Relaxed point defects in W2SeS3 (P-6m2)

Each is one defect in a periodic cell, named by the atoms that it adds and removes. Nearby atoms may have rearranged, and its site needn't be the most stable one. Unless it was free, the lattice is the bulk crystal's, which may come from another functional.

Se in place of one W atom (S54Se19W35, charge -2), loosely relaxed in r2SCAN+rVV10:
108
Lattice="9.6015 0 0 4.8007 8.3151 0 0 0 25.3208" pbc="T T T"
Se 9.633 1.25 0.006
W 3.341 1.811 0.002
W 6.268 1.862 0.001
W 4.771 4.628 0.001
W 7.994 4.634 0.001
W 11.173 4.687 0.001
W 12.719 7.334 0.002
W 6.445 7.393 0.002
W 9.621 7.411 0.001
Se 3.164 3.696 1.676
Se 6.389 3.724 1.691
Se 9.585 3.729 1.692
Se 4.799 6.489 1.697
Se 8.014 6.46 1.693
Se 11.186 6.468 1.749
Se 1.758 0.899 1.777
Se 4.831 0.904 1.795
Se 7.884 0.902 1.752
S 3.203 1.849 4.868
S 6.405 1.848 4.867
S 9.604 1.848 4.868
S 4.803 4.622 4.861
S 8.003 4.619 4.862
S 11.201 4.619 4.861
S 6.402 7.387 4.868
S 9.604 7.39 4.867
S 12.804 7.391 4.867
W 1.607 0.925 6.419
W 4.806 0.929 6.418
W 8.007 0.927 6.42
W 3.205 3.701 6.418
W 6.406 3.699 6.419
W 9.606 3.701 6.417
W 4.804 6.47 6.42
W 8.005 6.468 6.42
W 11.208 6.467 6.418
S 3.202 1.849 7.967
S 6.403 1.847 7.968
S 9.605 1.848 7.968
S 4.802 4.619 7.967
S 8.002 4.618 7.968
S 11.203 4.618 7.968
S 6.403 7.39 7.969
S 9.604 7.392 7.966
S 12.801 7.391 7.969
S 1.597 0.921 11.109
S 4.798 0.921 11.11
S 7.998 0.921 11.109
S 3.197 3.693 11.111
S 6.399 3.694 11.11
S 9.599 3.693 11.11
S 4.799 6.466 11.109
S 7.999 6.466 11.109
S 11.2 6.466 11.108
W 3.192 1.839 12.658
W 6.393 1.841 12.658
W 9.593 1.839 12.658
W 4.794 4.615 12.658
W 7.994 4.616 12.658
W 11.194 4.617 12.658
W 6.395 7.386 12.658
W 9.596 7.384 12.659
W 12.796 7.385 12.658
S 1.597 0.921 14.207
S 4.798 0.921 14.207
S 7.998 0.921 14.207
S 3.197 3.694 14.206
S 6.399 3.694 14.207
S 9.599 3.693 14.206
S 4.799 6.466 14.208
S 7.999 6.466 14.208
S 11.2 6.466 14.208
S 3.203 1.849 17.354
S 6.403 1.847 17.353
S 9.605 1.849 17.353
S 4.803 4.619 17.353
S 8.002 4.619 17.352
S 11.203 4.618 17.353
S 6.403 7.39 17.352
S 9.605 7.392 17.354
S 12.802 7.391 17.351
W 1.607 0.925 18.902
W 4.807 0.93 18.904
W 8.008 0.928 18.901
W 3.206 3.702 18.903
W 6.406 3.699 18.902
W 9.606 3.702 18.905
W 4.805 6.47 18.901
W 8.006 6.469 18.902
W 11.209 6.467 18.903
S 3.203 1.849 20.454
S 6.406 1.849 20.456
S 9.604 1.848 20.454
S 4.804 4.623 20.462
S 8.003 4.62 20.46
S 11.201 4.62 20.461
S 6.402 7.387 20.455
S 9.604 7.39 20.455
S 12.805 7.392 20.455
Se 1.756 0.901 23.55
Se 4.831 0.904 23.529
Se 7.885 0.903 23.573
Se 3.164 3.696 23.648
Se 6.389 3.723 23.632
Se 9.585 3.729 23.632
Se 4.799 6.49 23.628
Se 8.014 6.461 23.631
Se 11.186 6.469 23.575

Se in place of one W atom (S54Se19W35, charge -1, atomic moments summing to 0.8 μB), loosely relaxed in r2SCAN+rVV10:
108
Lattice="9.6015 0 0 4.8007 8.3151 0 0 0 25.3208" pbc="T T T"
Se 9.639 1.254 0.002
W 3.333 1.814 0
W 6.252 1.841 0
W 4.776 4.621 0
W 8.015 4.653 0
W 11.189 4.674 0
W 12.728 7.334 0
W 6.434 7.392 0
W 9.613 7.423 0
Se 7.88 0.902 1.746
Se 3.171 3.695 1.678
Se 6.405 3.715 1.68
Se 9.585 3.74 1.693
Se 4.798 6.484 1.696
Se 8.011 6.473 1.694
Se 11.184 6.47 1.737
Se 1.746 0.898 1.782
Se 4.815 0.906 1.798
S 3.203 1.848 4.868
S 6.405 1.849 4.867
S 9.603 1.848 4.867
S 4.804 4.621 4.864
S 8.004 4.619 4.863
S 11.202 4.619 4.864
S 6.402 7.389 4.868
S 9.604 7.39 4.868
S 12.805 7.391 4.868
W 1.606 0.927 6.418
W 4.807 0.928 6.417
W 8.008 0.927 6.419
W 3.206 3.7 6.418
W 6.407 3.7 6.418
W 9.607 3.7 6.416
W 4.806 6.47 6.42
W 8.007 6.469 6.418
W 11.209 6.469 6.418
S 3.203 1.848 7.966
S 6.403 1.848 7.966
S 9.604 1.848 7.967
S 4.803 4.619 7.967
S 8.004 4.619 7.966
S 11.203 4.618 7.966
S 6.404 7.391 7.967
S 9.604 7.391 7.965
S 12.803 7.391 7.967
S 1.597 0.921 11.111
S 4.797 0.921 11.111
S 7.998 0.921 11.111
S 3.197 3.693 11.111
S 6.398 3.693 11.111
S 9.598 3.693 11.111
S 4.797 6.465 11.111
S 7.998 6.464 11.11
S 11.198 6.465 11.11
W 3.193 1.841 12.66
W 6.394 1.841 12.66
W 9.594 1.841 12.66
W 4.793 4.613 12.66
W 7.994 4.613 12.66
W 11.194 4.613 12.66
W 6.394 7.385 12.66
W 9.594 7.385 12.66
W 12.795 7.385 12.66
S 1.597 0.921 14.21
S 4.797 0.921 14.21
S 7.998 0.921 14.21
S 3.197 3.693 14.21
S 6.398 3.693 14.21
S 9.598 3.693 14.211
S 4.797 6.465 14.211
S 7.998 6.464 14.211
S 11.198 6.465 14.211
S 3.203 1.848 17.355
S 6.403 1.848 17.355
S 9.604 1.848 17.354
S 4.803 4.619 17.354
S 8.004 4.619 17.355
S 11.203 4.619 17.355
S 6.404 7.391 17.354
S 9.604 7.391 17.356
S 12.803 7.391 17.354
W 1.607 0.927 18.903
W 4.807 0.929 18.904
W 8.008 0.928 18.902
W 3.206 3.701 18.903
W 6.407 3.701 18.903
W 9.607 3.7 18.905
W 4.806 6.47 18.902
W 8.007 6.469 18.903
W 11.209 6.469 18.903
S 3.203 1.849 20.453
S 6.406 1.849 20.454
S 9.604 1.848 20.454
S 4.804 4.621 20.457
S 8.004 4.619 20.458
S 11.202 4.619 20.458
S 6.402 7.389 20.453
S 9.604 7.39 20.453
S 12.805 7.391 20.453
Se 1.745 0.898 23.54
Se 4.815 0.907 23.522
Se 7.881 0.902 23.575
Se 3.171 3.695 23.642
Se 6.404 3.715 23.64
Se 9.585 3.74 23.627
Se 4.798 6.484 23.625
Se 8.011 6.473 23.627
Se 11.184 6.47 23.583

W in place of one S atom (S53Se18W37, charge +2), loosely relaxed in r2SCAN+rVV10:
108
Lattice="9.6015 0 0 4.8007 8.3151 0 0 0 25.3208" pbc="T T T"
W 3.202 1.852 0.11
W 6.41 1.853 0.114
W 9.611 1.852 0.091
W 4.802 4.617 0.101
W 8 4.613 0.109
W 11.209 4.616 0.109
W 6.396 7.391 0.109
W 9.607 7.391 0.107
W 12.814 7.392 0.113
Se 1.598 0.937 1.818
Se 4.811 0.931 1.801
Se 8.036 0.944 1.822
Se 3.216 3.704 1.801
Se 6.404 3.707 1.803
Se 9.613 3.69 1.817
Se 4.812 6.464 1.803
Se 8.01 6.473 1.799
Se 11.214 6.474 1.801
W 9.501 1.794 4.476
S 3.199 1.857 4.777
S 6.405 1.87 4.791
S 4.794 4.616 4.781
S 7.978 4.593 4.767
S 11.21 4.614 4.774
S 6.361 7.386 4.768
S 9.6 7.391 4.78
S 12.833 7.39 4.788
W 1.545 0.944 6.288
W 4.802 0.925 6.338
W 8.045 0.945 6.34
W 3.213 3.703 6.328
W 6.379 3.711 6.342
W 9.594 3.653 6.291
W 4.803 6.441 6.345
W 7.999 6.47 6.318
W 11.205 6.471 6.334
S 3.186 1.854 7.86
S 6.382 1.865 7.884
S 9.605 1.851 7.913
S 4.791 4.614 7.901
S 7.992 4.615 7.866
S 11.201 4.606 7.863
S 6.395 7.389 7.868
S 9.589 7.382 7.876
S 12.806 7.368 7.889
S 1.598 0.923 11.064
S 4.798 0.924 11.062
S 7.998 0.923 11.063
S 3.199 3.695 11.063
S 6.398 3.694 11.063
S 9.599 3.694 11.064
S 4.798 6.465 11.063
S 7.997 6.465 11.062
S 11.2 6.465 11.062
W 3.193 1.842 12.611
W 6.393 1.842 12.611
W 9.594 1.842 12.611
W 4.794 4.614 12.611
W 7.993 4.613 12.61
W 11.195 4.613 12.611
W 6.393 7.385 12.61
W 9.593 7.384 12.609
W 12.795 7.384 12.611
S 1.598 0.922 14.158
S 4.798 0.922 14.158
S 7.999 0.922 14.158
S 3.198 3.694 14.159
S 6.398 3.694 14.159
S 9.599 3.694 14.158
S 4.798 6.466 14.16
S 7.999 6.466 14.158
S 11.199 6.466 14.158
S 3.201 1.848 17.364
S 6.402 1.848 17.363
S 9.602 1.848 17.364
S 4.801 4.62 17.363
S 8.002 4.62 17.363
S 11.202 4.62 17.364
S 6.402 7.392 17.363
S 9.602 7.392 17.363
S 12.803 7.392 17.363
W 1.606 0.929 18.911
W 4.807 0.929 18.911
W 8.007 0.929 18.911
W 3.206 3.701 18.911
W 6.407 3.701 18.911
W 9.607 3.701 18.911
W 4.806 6.473 18.911
W 8.007 6.472 18.911
W 11.207 6.473 18.911
S 3.202 1.848 20.46
S 6.402 1.848 20.46
S 9.602 1.848 20.46
S 4.802 4.62 20.46
S 8.002 4.62 20.46
S 11.203 4.62 20.46
S 6.402 7.392 20.46
S 9.602 7.392 20.46
S 12.803 7.392 20.46
Se 1.615 0.928 23.723
Se 4.815 0.934 23.731
Se 8.012 0.93 23.729
Se 3.207 3.699 23.721
Se 6.413 3.699 23.722
Se 9.613 3.708 23.723
Se 4.81 6.476 23.722
Se 8.009 6.472 23.73
Se 11.218 6.475 23.73

W in place of one S atom (S53Se18W37, charge -2, atomic moments summing to 1.8 μB), loosely relaxed in r2SCAN+rVV10:
108
Lattice="9.6015 0 0 4.8007 8.3151 0 0 0 25.3208" pbc="T T T"
W 3.2 1.84 0.033
W 6.399 1.841 0.032
W 9.601 1.842 0.031
W 4.8 4.614 0.032
W 8.001 4.611 0.032
W 11.2 4.612 0.032
W 6.398 7.385 0.032
W 9.601 7.386 0.032
W 12.801 7.383 0.032
Se 1.605 0.924 1.735
Se 4.807 0.924 1.736
Se 8.008 0.924 1.734
Se 3.207 3.695 1.734
Se 6.406 3.695 1.734
Se 9.607 3.694 1.735
Se 4.806 6.468 1.735
Se 8.006 6.467 1.733
Se 11.207 6.467 1.735
S 3.196 1.851 4.946
S 4.802 4.622 4.931
S 7.993 4.614 4.947
S 11.206 4.616 4.944
S 9.596 7.389 4.943
S 6.409 1.846 4.952
S 9.599 1.847 4.968
S 6.392 7.393 4.95
S 12.804 7.4 4.953
W 1.579 0.942 6.513
W 4.803 0.927 6.484
W 8.041 0.949 6.53
W 3.215 3.705 6.487
W 6.394 3.701 6.49
W 9.604 3.678 6.505
W 4.8 6.463 6.491
W 8.001 6.47 6.489
W 11.203 6.472 6.485
S 3.177 1.861 8.038
S 6.407 1.857 8.045
S 4.8 4.621 8.036
S 8.006 4.587 8.034
S 11.198 4.589 8.035
S 6.377 7.409 8.037
S 9.596 7.388 8.032
S 12.811 7.393 8.044
W 9.605 1.858 8.547
S 1.56 0.943 11.017
S 4.801 0.922 11.034
S 8.04 0.946 11.018
S 3.207 3.695 11.038
S 6.39 3.694 11.036
S 9.601 3.657 11.016
S 4.798 6.462 11.034
S 8.002 6.465 11.043
S 11.194 6.468 11.037
W 3.191 1.84 12.581
W 6.403 1.845 12.582
W 9.601 1.859 12.618
W 4.795 4.621 12.588
W 7.997 4.596 12.582
W 11.192 4.607 12.58
W 6.383 7.395 12.582
W 9.598 7.396 12.587
W 12.802 7.389 12.58
S 1.604 0.921 14.147
S 4.803 0.931 14.133
S 7.997 0.918 14.145
S 3.198 3.69 14.134
S 6.397 3.689 14.138
S 9.602 3.709 14.149
S 4.797 6.472 14.139
S 7.996 6.463 14.128
S 11.204 6.465 14.129
S 9.597 1.834 17.265
S 3.205 1.851 17.281
S 6.398 1.851 17.283
S 4.804 4.617 17.281
S 8.012 4.62 17.289
S 11.197 4.622 17.285
S 6.393 7.399 17.282
S 9.605 7.395 17.279
S 12.806 7.392 17.282
W 1.588 0.936 18.833
W 4.808 0.917 18.834
W 8.01 0.93 18.834
W 3.208 3.703 18.833
W 6.406 3.701 18.833
W 9.613 3.658 18.833
W 4.805 6.466 18.833
W 8.011 6.492 18.834
W 11.203 6.484 18.834
S 9.597 1.834 20.403
S 3.204 1.851 20.383
S 6.398 1.851 20.384
S 4.803 4.618 20.385
S 8.014 4.62 20.377
S 11.196 4.621 20.38
S 6.393 7.398 20.384
S 9.605 7.395 20.388
S 12.806 7.392 20.385
Se 1.607 0.924 23.652
Se 4.807 0.924 23.653
Se 8.007 0.923 23.652
Se 3.207 3.695 23.653
Se 6.406 3.695 23.652
Se 9.608 3.696 23.652
Se 4.807 6.468 23.652
Se 8.007 6.467 23.654
Se 11.207 6.467 23.654

W in place of one S atom (S53Se18W37, charge +1, atomic moments summing to 0.9 μB), loosely relaxed in r2SCAN+rVV10:
108
Lattice="9.6015 0 0 4.8007 8.3151 0 0 0 25.3208" pbc="T T T"
W 9.628 1.859 0.045
W 3.211 1.853 0.072
W 6.414 1.86 0.073
W 4.809 4.619 0.064
W 8.01 4.613 0.068
W 11.216 4.618 0.072
W 6.403 7.394 0.068
W 9.617 7.395 0.068
W 12.823 7.388 0.073
Se 1.605 0.937 1.775
Se 4.82 0.934 1.762
Se 8.054 0.951 1.766
Se 3.222 3.706 1.764
Se 6.412 3.711 1.764
Se 9.617 3.69 1.778
Se 4.822 6.466 1.764
Se 8.019 6.475 1.757
Se 11.222 6.476 1.763
W 9.073 1.541 4.344
S 3.173 1.846 4.809
S 6.504 1.904 4.821
S 4.801 4.626 4.822
S 7.994 4.602 4.798
S 11.181 4.603 4.808
S 6.378 7.402 4.799
S 9.615 7.404 4.798
S 12.899 7.463 4.821
W 1.497 0.941 6.31
W 9.559 3.61 6.309
W 3.197 3.701 6.34
W 8.02 6.485 6.342
W 4.823 0.923 6.354
W 6.403 3.735 6.383
W 4.83 6.46 6.384
W 11.204 6.496 6.352
W 7.997 0.928 6.517
S 3.167 1.835 7.862
S 4.777 4.612 7.924
S 8.023 4.629 7.89
S 11.167 4.604 7.861
S 6.416 7.414 7.89
S 9.605 7.398 7.899
S 6.339 1.895 7.969
S 9.606 1.857 7.959
S 12.806 7.324 7.969
S 1.593 0.92 11.069
S 4.792 0.92 11.068
S 7.994 0.92 11.068
S 3.193 3.692 11.067
S 6.394 3.694 11.069
S 9.594 3.692 11.069
S 4.795 6.464 11.068
S 7.994 6.464 11.068
S 11.194 6.463 11.068
W 3.189 1.841 12.617
W 6.389 1.84 12.616
W 9.59 1.84 12.618
W 4.789 4.612 12.617
W 7.99 4.612 12.618
W 11.19 4.612 12.618
W 6.39 7.384 12.618
W 9.59 7.384 12.617
W 12.79 7.383 12.616
S 1.593 0.921 14.168
S 4.794 0.921 14.167
S 7.994 0.92 14.166
S 3.194 3.692 14.167
S 6.394 3.692 14.167
S 9.595 3.692 14.168
S 4.793 6.464 14.167
S 7.995 6.464 14.168
S 11.195 6.464 14.167
S 3.21 1.851 17.365
S 6.411 1.851 17.365
S 9.611 1.851 17.366
S 4.811 4.622 17.365
S 8.011 4.622 17.365
S 11.211 4.622 17.365
S 6.411 7.394 17.365
S 9.611 7.394 17.365
S 12.812 7.394 17.365
W 1.614 0.931 18.916
W 4.815 0.931 18.916
W 8.016 0.931 18.916
W 3.215 3.703 18.916
W 6.415 3.703 18.916
W 9.616 3.703 18.916
W 4.815 6.474 18.916
W 8.016 6.475 18.916
W 11.216 6.475 18.916
S 3.211 1.851 20.465
S 6.411 1.851 20.465
S 9.611 1.851 20.466
S 4.811 4.622 20.465
S 8.011 4.623 20.465
S 11.212 4.623 20.465
S 6.411 7.394 20.465
S 9.612 7.394 20.466
S 12.812 7.394 20.465
Se 1.627 0.931 23.681
Se 4.823 0.936 23.692
Se 8.02 0.933 23.693
Se 3.215 3.702 23.684
Se 6.419 3.703 23.683
Se 9.623 3.713 23.681
Se 4.817 6.476 23.683
Se 8.018 6.475 23.692
Se 11.226 6.476 23.692

W in place of one S atom (S53Se18W37, charge -1, atomic moments summing to 2.6 μB), loosely relaxed in r2SCAN+rVV10:
108
Lattice="9.6015 0 0 4.8007 8.3151 0 0 0 25.3208" pbc="T T T"
W 3.2 1.842 0.073
W 6.401 1.842 0.073
W 9.601 1.842 0.072
W 4.801 4.614 0.072
W 8.001 4.614 0.072
W 11.202 4.614 0.073
W 6.401 7.386 0.072
W 9.601 7.386 0.073
W 12.802 7.386 0.073
Se 1.606 0.925 1.775
Se 4.807 0.925 1.775
Se 8.009 0.925 1.775
Se 3.207 3.696 1.774
Se 6.408 3.697 1.774
Se 9.608 3.696 1.775
Se 4.807 6.468 1.774
Se 8.007 6.468 1.775
Se 11.208 6.468 1.775
S 9.6 1.849 5.01
S 3.187 1.85 4.977
S 6.404 1.851 4.97
S 4.799 4.621 4.957
S 8.006 4.612 4.982
S 11.195 4.61 4.979
S 6.396 7.402 4.981
S 9.595 7.389 4.967
S 12.804 7.396 4.971
W 4.802 0.928 6.508
W 8.032 0.945 6.548
W 3.213 3.706 6.515
W 6.396 3.703 6.513
W 4.802 6.465 6.512
W 8.003 6.472 6.517
W 11.203 6.473 6.509
W 1.572 0.944 6.555
W 9.602 3.668 6.555
S 3.188 1.861 8.064
S 6.41 1.86 8.061
S 4.802 4.623 8.057
S 7.999 4.594 8.063
S 11.205 4.603 8.063
S 6.377 7.405 8.063
S 9.599 7.392 8.055
S 12.815 7.397 8.061
W 9.565 1.826 8.669
S 1.579 0.937 10.938
S 8.024 0.938 10.941
S 9.601 3.671 10.937
S 4.798 0.92 10.979
S 3.199 3.694 10.974
S 6.394 3.697 10.977
S 4.798 6.46 10.977
S 8.001 6.468 10.977
S 11.197 6.467 10.978
W 3.188 1.845 12.52
W 6.401 1.847 12.518
W 9.6 1.846 12.533
W 4.79 4.611 12.527
W 7.996 4.609 12.518
W 11.195 4.608 12.519
W 6.39 7.39 12.519
W 9.596 7.387 12.529
W 12.802 7.39 12.517
S 1.599 0.922 14.071
S 4.8 0.93 14.071
S 8 0.923 14.069
S 3.191 3.691 14.076
S 6.402 3.693 14.073
S 9.599 3.696 14.071
S 4.799 6.469 14.073
S 7.993 6.463 14.07
S 11.207 6.463 14.071
S 3.202 1.847 17.277
S 6.403 1.847 17.277
S 9.603 1.847 17.276
S 4.802 4.619 17.277
S 8.003 4.619 17.276
S 11.203 4.619 17.277
S 6.403 7.391 17.276
S 9.603 7.391 17.276
S 12.804 7.391 17.277
W 1.606 0.927 18.827
W 4.806 0.928 18.827
W 8.007 0.927 18.828
W 3.206 3.699 18.827
W 6.407 3.699 18.827
W 9.607 3.699 18.827
W 4.806 6.471 18.827
W 8.007 6.471 18.827
W 11.208 6.471 18.827
S 3.202 1.847 20.379
S 6.403 1.847 20.379
S 9.603 1.847 20.379
S 4.802 4.619 20.379
S 8.003 4.619 20.379
S 11.203 4.619 20.379
S 6.403 7.391 20.379
S 9.603 7.391 20.379
S 12.803 7.391 20.379
Se 1.607 0.925 23.694
Se 4.808 0.925 23.695
Se 8.008 0.925 23.694
Se 3.207 3.697 23.695
Se 6.408 3.697 23.695
Se 9.608 3.697 23.694
Se 4.807 6.469 23.694
Se 8.008 6.469 23.695
Se 11.208 6.469 23.695

W in place of one Se atom (S54Se17W37, charge +1, atomic moments summing to 0.9 μB), loosely relaxed in r2SCAN+rVV10:
108
Lattice="9.6015 0 0 4.8007 8.3151 0 0 0 25.3208" pbc="T T T"
W 9.698 1.823 0.036
W 11.212 4.644 0.045
W 9.63 7.379 0.048
W 6.412 1.855 0.063
W 4.818 4.617 0.068
W 8.009 4.617 0.084
W 12.802 7.385 0.057
W 6.428 7.486 0.054
Se 4.769 0.91 1.742
Se 3.172 3.672 1.748
Se 8.06 0.922 1.752
Se 6.416 3.698 1.779
Se 9.668 3.673 1.778
Se 4.831 6.515 1.762
Se 8.015 6.524 1.78
Se 11.224 6.477 1.766
W 1.7 1.02 1.878
S 3.152 1.82 4.833
S 6.379 1.835 4.834
S 9.593 1.827 4.842
S 4.779 4.607 4.833
S 7.982 4.608 4.836
S 11.18 4.609 4.835
S 6.379 7.393 4.841
S 9.582 7.378 4.834
S 12.782 7.38 4.835
W 1.578 0.912 6.408
W 4.781 0.913 6.377
W 7.983 0.914 6.383
W 3.18 3.686 6.377
W 6.383 3.687 6.381
W 9.587 3.688 6.384
W 4.782 6.458 6.383
W 7.986 6.46 6.384
W 11.187 6.46 6.382
S 3.184 1.839 7.935
S 6.376 1.834 7.93
S 9.571 1.84 7.942
S 4.777 4.604 7.93
S 7.98 4.607 7.932
S 11.183 4.609 7.933
S 6.379 7.369 7.942
S 9.582 7.381 7.933
S 12.781 7.379 7.935
S 1.594 0.92 11.094
S 4.795 0.92 11.094
S 7.995 0.92 11.094
S 3.194 3.692 11.094
S 6.395 3.692 11.094
S 9.595 3.692 11.094
S 4.794 6.464 11.094
S 7.996 6.464 11.094
S 11.196 6.464 11.094
W 3.19 1.84 12.643
W 6.391 1.84 12.644
W 9.591 1.84 12.643
W 4.791 4.612 12.644
W 7.991 4.612 12.644
W 11.191 4.612 12.644
W 6.391 7.384 12.643
W 9.591 7.384 12.644
W 12.792 7.384 12.644
S 1.594 0.92 14.193
S 4.795 0.92 14.193
S 7.996 0.92 14.193
S 3.195 3.692 14.193
S 6.395 3.692 14.193
S 9.596 3.692 14.193
S 4.795 6.464 14.193
S 7.995 6.464 14.193
S 11.196 6.464 14.193
S 3.207 1.851 17.385
S 6.407 1.851 17.384
S 9.608 1.851 17.384
S 4.807 4.623 17.384
S 8.007 4.623 17.383
S 11.208 4.623 17.384
S 6.407 7.395 17.384
S 9.608 7.394 17.384
S 12.807 7.394 17.384
W 1.611 0.931 18.934
W 4.812 0.931 18.934
W 8.011 0.931 18.933
W 3.211 3.704 18.934
W 6.411 3.703 18.934
W 9.611 3.703 18.933
W 4.811 6.475 18.933
W 8.012 6.474 18.933
W 11.212 6.475 18.934
S 3.208 1.852 20.481
S 6.408 1.851 20.483
S 9.606 1.852 20.481
S 4.807 4.623 20.482
S 8.007 4.623 20.482
S 11.207 4.622 20.482
S 6.407 7.393 20.48
S 9.607 7.394 20.482
S 12.809 7.395 20.482
Se 1.622 0.936 23.554
Se 4.852 0.917 23.66
Se 8.017 0.926 23.684
Se 3.227 3.742 23.657
Se 6.426 3.707 23.701
Se 9.612 3.717 23.678
Se 4.821 6.48 23.692
Se 8.021 6.468 23.687
Se 11.223 6.478 23.656
W 3.152 1.823 25.309

S in place of one W atom (S115Se38W75, charge +2), relaxed in r2SCAN+rVV10:
228
Lattice="11.2017 8.3151 0 -1.6002 13.8585 0 4.8007 -2.7717 25.3208" pbc="T T T"
W 4.814 4.603 0.002
W 1.641 4.718 0.004
W 0.009 7.402 -0.001
W 3.2 7.383 0.001
W 6.396 7.383 -0.002
W 1.618 10.149 0
W 4.808 10.158 -0.001
S 10.526 10.571 -0.002
W 3.228 12.926 -0.002
W 6.421 12.935 -0.002
W 9.585 12.988 -0.001
W 1.676 15.632 0.014
Se 1.661 0.901 1.661
Se 3.194 3.667 1.681
Se 0.042 3.789 1.722
Se 7.961 6.439 1.73
Se 1.603 6.515 1.735
Se 4.798 6.452 1.705
Se 3.213 9.232 1.704
Se 6.387 9.229 1.71
Se 9.56 9.157 1.71
Se 0.002 9.251 1.707
Se 1.643 11.987 1.715
Se 4.823 12.005 1.703
Se 8.009 12.01 1.718
Se 3.262 14.756 1.727
Se 6.42 14.782 1.705
Se 9.594 14.813 1.703
Se 4.807 17.537 1.706
Se 8.005 17.572 1.702
Se 9.618 20.355 1.663
S 3.203 1.846 4.888
S 1.602 4.62 4.891
S 4.802 4.619 4.891
S 3.203 7.392 4.893
S 6.403 7.392 4.893
S 9.604 7.393 4.89
S 1.602 10.163 4.892
S 4.803 10.164 4.893
S 8.004 10.164 4.893
S 11.205 10.163 4.891
S 0.004 12.937 4.889
S 3.203 12.935 4.893
S 6.403 12.936 4.893
S 9.603 12.935 4.893
S 4.804 15.707 4.892
S 8.004 15.707 4.893
S 11.203 15.707 4.893
S 6.404 18.479 4.892
S 9.604 18.48 4.891
W 1.603 0.924 6.44
W 3.202 3.694 6.44
W 6.403 3.695 6.442
W 1.602 6.467 6.442
W 4.802 6.467 6.442
W 8.003 6.468 6.442
W 3.203 9.239 6.443
W 6.403 9.239 6.443
W 9.604 9.24 6.442
W 1.602 12.011 6.442
W 4.803 12.011 6.444
W 8.003 12.011 6.444
W 11.203 12.01 6.442
W 3.202 14.783 6.442
W 6.403 14.783 6.443
W 9.603 14.782 6.443
W 8.004 17.555 6.442
W 11.203 17.555 6.442
W 9.605 20.327 6.441
S 3.203 1.848 7.992
S 1.603 4.619 7.991
S 4.802 4.619 7.991
S 8.004 4.62 7.992
S 3.203 7.391 7.993
S 6.403 7.391 7.992
S 9.604 7.392 7.991
S 1.602 10.164 7.993
S 4.803 10.163 7.993
S 8.004 10.163 7.993
S 11.205 10.163 7.992
S 0.003 12.936 7.992
S 3.202 12.936 7.993
S 6.403 12.936 7.994
S 9.604 12.935 7.993
S 4.803 15.707 7.993
S 8.004 15.708 7.993
S 11.204 15.707 7.993
S 9.604 18.48 7.992
S 4.799 0.923 11.111
S 3.199 3.694 11.111
S 6.399 3.695 11.111
S 1.599 6.466 11.111
S 4.799 6.466 11.111
S 7.999 6.466 11.111
S 11.2 6.466 11.111
S 3.199 9.238 11.111
S 6.399 9.238 11.111
S 9.599 9.238 11.111
S 12.8 9.238 11.111
S 1.598 12.009 11.111
S 4.799 12.009 11.111
S 7.999 12.01 11.111
S 11.2 12.01 11.111
S 6.399 14.782 11.111
S 9.6 14.782 11.111
S 7.999 17.553 11.111
S 11.2 17.553 11.111
W 3.199 1.847 12.66
W 6.399 1.847 12.661
W 4.799 4.619 12.661
W 8 4.619 12.661
W 3.199 7.391 12.661
W 6.399 7.391 12.661
W 9.6 7.391 12.66
W 12.8 7.391 12.66
W 1.599 10.162 12.661
W 4.799 10.162 12.661
W 8 10.163 12.66
W 11.2 10.162 12.66
W 3.199 12.934 12.661
W 6.399 12.934 12.66
W 9.6 12.934 12.66
W 12.8 12.934 12.66
W 8 15.706 12.66
W 11.2 15.706 12.661
W 9.6 18.478 12.66
S 4.799 0.923 14.21
S 3.198 3.694 14.21
S 6.399 3.695 14.21
S 9.6 3.695 14.21
S 4.799 6.466 14.21
S 7.999 6.466 14.21
S 11.2 6.466 14.21
S 3.199 9.238 14.21
S 6.399 9.238 14.21
S 9.599 9.238 14.21
S 12.8 9.238 14.21
S 1.598 12.01 14.21
S 4.799 12.01 14.21
S 8 12.01 14.21
S 11.2 12.009 14.21
S 6.399 14.781 14.21
S 9.6 14.781 14.21
S 12.8 14.781 14.21
S 11.2 17.553 14.21
S 3.203 1.848 17.327
S 6.404 1.848 17.329
S 4.803 4.62 17.327
S 8.003 4.619 17.328
S 11.204 4.62 17.328
S 3.204 7.393 17.328
S 6.403 7.392 17.327
S 9.604 7.392 17.327
S 12.805 7.391 17.327
S 4.804 10.164 17.328
S 8.003 10.164 17.327
S 11.204 10.164 17.326
S 3.204 12.935 17.328
S 6.403 12.935 17.328
S 9.603 12.936 17.327
S 12.805 12.936 17.327
S 8.003 15.706 17.329
S 11.204 15.707 17.328
S 12.805 18.479 17.329
W 4.802 0.923 18.878
W 3.202 3.695 18.876
W 6.403 3.695 18.878
W 9.603 3.695 18.878
W 4.803 6.468 18.877
W 8.003 6.467 18.877
W 11.204 6.467 18.877
W 14.405 6.468 18.878
W 3.204 9.24 18.879
W 6.403 9.239 18.878
W 9.604 9.239 18.876
W 12.804 9.239 18.876
W 4.804 12.01 18.88
W 8.003 12.011 18.878
W 11.204 12.011 18.876
W 6.403 14.781 18.88
W 9.604 14.782 18.878
W 12.805 14.783 18.877
W 11.204 17.555 18.878
S 4.804 -0.924 20.429
S 6.403 1.848 20.43
S 4.802 4.62 20.427
S 8.004 4.62 20.427
S 11.204 4.62 20.427
S 3.204 7.393 20.428
S 6.404 7.391 20.427
S 9.604 7.392 20.427
S 12.804 7.392 20.427
S 4.805 10.164 20.431
S 8.004 10.163 20.427
S 11.204 10.164 20.426
S 14.404 10.163 20.427
S 6.403 12.934 20.431
S 9.605 12.935 20.428
S 12.805 12.936 20.427
S 8.003 15.706 20.429
S 11.205 15.707 20.427
S 12.804 18.48 20.43
Se 4.852 1.013 23.6
Se 6.405 3.74 23.589
Se 9.596 3.677 23.616
Se 12.759 3.667 23.582
Se 14.355 6.391 23.604
Se 4.806 6.477 23.611
Se 8.014 6.457 23.617
Se 11.186 6.459 23.607
Se 6.456 9.2 23.599
Se 9.624 9.233 23.615
Se 12.81 9.238 23.599
Se 3.214 9.263 23.637
Se 8.045 11.987 23.594
Se 11.218 12.009 23.61
Se 14.398 12.039 23.614
Se 9.602 14.766 23.611
Se 12.803 14.798 23.61
Se 7.991 0.891 23.653
Se 4.856 11.972 23.652
W 14.328 4.542 25.314
W 12.756 7.384 25.318
W 4.898 10.142 25.303
W 9.623 12.921 25.318
W 12.801 12.956 25.317
W 11.196 15.705 25.317
W 14.41 15.711 25.315
